Relaxed structures: P63/mmc CuS(0001) on P63/mmc Ru(0001)

4 cells of CuS(0001) on 7 of Ru(0001), with [1-210] along [5-4-10]; the film is strained by −4.9% and −4.9% in the plane and +2.4% along its normal. The learned potential PET-MAD placed the film on the substrate, for up to three pairs of terminations. DFT then relaxed up to 6 Å on each side of the interface, with the rest of the substrate held and the rest of the film rigid, and the same atoms of each slab alone.

The interface (24 Cu, 42 Ru and 24 S atoms), relaxed in r2SCAN+rVV10:
90
Lattice="-1.3496 7.0126 0 -5.3983 -4.6751 0 0 0 40.96" pbc="T T F"
Ru -5.397 -3.118 6.706
Ru -4.048 -0.78 6.706
Ru -1.349 -0.78 6.706
Ru -5.397 1.557 6.706
Ru -2.698 1.557 6.706
Ru -4.048 3.895 6.706
Ru -1.349 3.895 6.706
Ru -5.398 -1.558 8.758
Ru -2.699 -1.558 8.758
Ru -4.049 0.779 8.758
Ru -1.349 0.78 8.758
Ru -5.398 3.117 8.758
Ru -2.699 3.117 8.758
Ru -1.349 5.455 8.758
Ru -5.399 -3.118 10.91
Ru -4.049 -0.78 10.91
Ru -1.35 -0.78 10.91
Ru -5.399 1.557 10.91
Ru -2.7 1.557 10.91
Ru -4.049 3.895 10.91
Ru -1.35 3.895 10.91
Ru -5.401 -1.562 13.055
Ru -2.7 -1.559 13.059
Ru -4.048 0.781 13.052
Ru -1.353 0.782 13.052
Ru -5.401 3.118 13.053
Ru -2.697 3.117 13.053
Ru -1.35 5.451 13.053
Ru -5.399 1.56 15.145
Ru -5.405 -3.118 15.189
Ru -4.042 -0.779 15.166
Ru -1.353 -0.784 15.166
Ru -2.699 1.566 15.19
Ru -4.052 3.903 15.167
Ru -1.347 3.894 15.19
Ru -2.697 -1.554 17.231
Ru -4.018 0.761 17.24
Ru -5.4 3.158 17.241
Ru -1.384 5.441 17.243
Ru -5.423 -1.582 17.254
Ru -1.365 0.815 17.255
Ru -2.662 3.116 17.256
S -5.397 1.564 18.943
Cu -1.202 -0.91 19.387
Cu -4.012 -0.585 19.385
Cu -1.351 2.334 19.444
Cu -4.237 3.84 19.385
S -4.71 -2.336 20.499
S -2.367 0.569 20.5
S -2.37 4.1 20.498
S -5.4 1.559 22.229
S -4.741 -2.023 22.586
S -2.084 0.444 22.588
S -2.622 3.92 22.586
Cu -5.363 -4.061 23.287
Cu -2.699 -1.56 23.28
Cu -5.946 -0.274 23.29
Cu -3.539 2.001 23.285
S -5.404 -3.906 25.644
S -2.705 -1.568 25.644
S -6.079 -0.4 25.644
Cu -4.055 -0.01 25.646
S -3.38 1.938 25.644
Cu -1.355 2.328 25.646
Cu -4.729 3.496 25.646
Cu -2.03 5.834 25.646
Cu -5.402 -3.909 27.963
Cu -2.703 -1.571 27.963
Cu -6.077 -0.402 27.963
Cu -3.378 1.935 27.963
S -4.728 -1.961 28.767
S -2.029 0.376 28.767
S -5.403 1.545 28.767
S -2.704 3.883 28.767
S -4.723 -1.966 30.847
S -2.024 0.372 30.847
S -5.398 1.541 30.847
S -2.699 3.878 30.847
Cu -4.048 -0.018 31.674
Cu -1.349 2.32 31.674
Cu -4.723 3.489 31.674
Cu -2.023 5.826 31.674
S -4.056 -0.014 33.922
S -1.357 2.324 33.922
S -4.731 3.493 33.922
S -2.032 5.83 33.922
Cu -5.406 -3.908 34.299
Cu -2.706 -1.571 34.299
Cu -6.08 -0.402 34.299
Cu -3.381 1.936 34.299

The strained slab of P63/mmc CuS(0001) alone (24 Cu and 24 S atoms), relaxed in r2SCAN+rVV10:
48
Lattice="-1.3496 7.0126 0 -5.3983 -4.6751 0 0 0 28.8" pbc="T T F"
S -2.331 0.353 6.59
Cu -4.115 -0.007 7.736
Cu -1.13 -0.799 8.059
Cu -1.632 1.864 8.052
Cu -4.868 3.491 8.129
S -4.973 -1.934 8.444
S -5.631 1.478 8.429
S -2.751 3.903 8.364
S -1.857 0.424 10.138
S -4.714 -1.91 10.53
S -5.379 1.536 10.517
S -2.773 3.889 10.467
Cu -2.651 -1.372 11.205
Cu -3.263 1.803 11.194
Cu -5.391 -3.892 11.302
Cu -6.154 -0.398 11.285
S -5.394 -3.893 13.569
S -2.695 -1.555 13.569
S -6.069 -0.386 13.569
Cu -4.044 0.004 13.572
S -3.37 1.951 13.569
Cu -1.345 2.341 13.572
Cu -4.719 3.51 13.572
Cu -2.02 5.847 13.572
Cu -5.391 -3.895 15.889
Cu -2.692 -1.558 15.889
Cu -6.066 -0.389 15.889
Cu -3.367 1.948 15.889
S -4.718 -1.948 16.692
S -2.018 0.39 16.692
S -5.393 1.558 16.692
S -2.693 3.896 16.692
S -4.713 -1.952 18.772
S -2.013 0.385 18.772
S -5.387 1.554 18.772
S -2.688 3.892 18.772
Cu -4.037 -0.004 19.6
Cu -1.338 2.333 19.6
Cu -4.712 3.502 19.6
Cu -2.013 5.84 19.6
S -4.046 0 21.848
S -1.347 2.337 21.848
S -4.721 3.506 21.848
S -2.021 5.844 21.848
Cu -5.395 -3.895 22.224
Cu -2.696 -1.557 22.224
Cu -6.07 -0.389 22.224
Cu -3.371 1.949 22.224

The interface (24 Cu, 42 Ru and 24 S atoms), relaxed in r2SCAN+rVV10:
90
Lattice="-1.3496 7.0126 0 -5.3983 -4.6751 0 0 0 40.32" pbc="T T F"
Ru -5.397 -3.118 6.772
Ru -4.048 -0.78 6.772
Ru -1.349 -0.78 6.772
Ru -5.397 1.557 6.772
Ru -2.698 1.557 6.772
Ru -4.048 3.895 6.772
Ru -1.349 3.895 6.772
Ru -5.398 -1.558 8.824
Ru -2.699 -1.558 8.824
Ru -4.049 0.779 8.824
Ru -1.349 0.78 8.824
Ru -5.398 3.117 8.824
Ru -2.699 3.117 8.824
Ru -1.349 5.455 8.824
Ru -5.399 -3.118 10.976
Ru -4.049 -0.78 10.976
Ru -1.35 -0.78 10.976
Ru -5.399 1.557 10.976
Ru -2.7 1.557 10.976
Ru -4.049 3.895 10.976
Ru -1.35 3.895 10.976
Ru -5.393 -1.558 13.119
Ru -2.703 -1.555 13.123
Ru -4.048 0.772 13.119
Ru -1.347 0.783 13.124
Ru -5.4 3.111 13.123
Ru -2.695 3.114 13.121
Ru -1.344 5.452 13.119
Ru -1.346 -0.772 15.236
Ru -2.696 1.549 15.247
Ru -4.046 3.897 15.235
Ru -1.333 3.888 15.242
Ru -5.393 -3.116 15.258
Ru -4.048 -0.775 15.26
Ru -5.38 1.547 15.252
Ru -5.413 -1.564 17.318
Ru -2.698 -1.564 17.287
Ru -4.01 0.765 17.343
Ru -1.331 0.762 17.273
Ru -5.377 3.111 17.293
Ru -2.679 3.115 17.26
Ru -1.349 5.465 17.267
S -4.01 3.902 19.113
S -0.603 -0.44 19.343
S -5.654 -1.595 19.72
Cu -5.635 0.668 19.725
S -3.48 0.79 19.74
Cu -2.344 2.642 19.889
Cu -4.592 -3.597 20.123
Cu -2.591 -1.193 20.167
Cu -1.456 6.322 21.813
Cu -0.797 2.706 21.934
Cu -4.095 3.892 21.865
Cu -3.52 0.331 21.989
S -4.155 -1.611 22.737
S -1.489 0.793 22.742
S -4.828 1.96 22.707
S -2.09 4.342 22.691
S -4.141 -1.516 24.818
S -1.442 0.821 24.818
S -4.816 1.99 24.818
S -2.116 4.327 24.818
Cu -4.816 -3.464 25.623
Cu -2.117 -1.126 25.623
Cu -5.491 0.043 25.623
Cu -2.792 2.38 25.623
S -4.813 -3.462 27.939
S -2.114 -1.124 27.939
S -5.488 0.045 27.939
Cu -3.463 0.434 27.94
S -2.789 2.382 27.939
Cu -0.764 2.772 27.94
Cu -4.138 3.941 27.94
Cu -1.439 6.278 27.94
Cu -4.844 -3.464 30.24
Cu -2.145 -1.127 30.24
Cu -5.519 0.042 30.24
Cu -2.82 2.38 30.24
S -4.168 -1.517 31.03
S -1.469 0.821 31.03
S -4.843 1.989 31.03
S -2.144 4.327 31.03
S -4.168 -1.529 33.203
S -1.469 0.808 33.203
S -4.843 1.977 33.203
S -2.144 4.315 33.203
Cu -3.493 0.42 33.608
Cu -0.794 2.757 33.608
Cu -4.168 3.926 33.608
Cu -1.469 6.264 33.608

The strained slab of P63/mmc CuS(0001) alone (24 Cu and 24 S atoms), relaxed in r2SCAN+rVV10:
48
Lattice="-1.3496 7.0126 0 -5.3983 -4.6751 0 0 0 28" pbc="T T F"
Cu -4.812 -3.443 6.841
Cu -2.115 -1.104 6.831
Cu -5.487 0.062 6.837
Cu -2.79 2.402 6.831
S -3.463 0.455 7.227
S -0.766 2.79 7.226
S -4.137 3.962 7.228
S -1.44 6.296 7.223
Cu -3.461 0.459 9.472
Cu -0.759 2.79 9.471
Cu -4.134 3.964 9.473
Cu -1.437 6.296 9.469
S -4.135 -1.491 10.299
S -1.437 0.843 10.299
S -4.812 2.015 10.298
S -2.111 4.348 10.299
S -4.136 -1.485 12.38
S -1.437 0.852 12.38
S -4.811 2.021 12.38
S -2.111 4.359 12.38
Cu -4.811 -3.433 13.184
Cu -2.112 -1.095 13.184
Cu -5.486 0.074 13.184
Cu -2.787 2.411 13.184
S -4.808 -3.431 15.5
S -2.109 -1.093 15.5
S -5.483 0.076 15.5
Cu -3.458 0.465 15.501
S -2.784 2.413 15.5
Cu -0.759 2.803 15.501
Cu -4.133 3.972 15.501
Cu -1.433 6.309 15.501
Cu -4.839 -3.433 17.801
Cu -2.14 -1.096 17.801
Cu -5.514 0.073 17.801
Cu -2.814 2.411 17.801
S -4.163 -1.486 18.591
S -1.464 0.852 18.591
S -4.838 2.02 18.591
S -2.139 4.358 18.591
S -4.163 -1.498 20.764
S -1.464 0.839 20.764
S -4.838 2.008 20.764
S -2.139 4.346 20.764
Cu -3.488 0.451 21.169
Cu -0.789 2.788 21.169
Cu -4.163 3.957 21.169
Cu -1.464 6.295 21.169
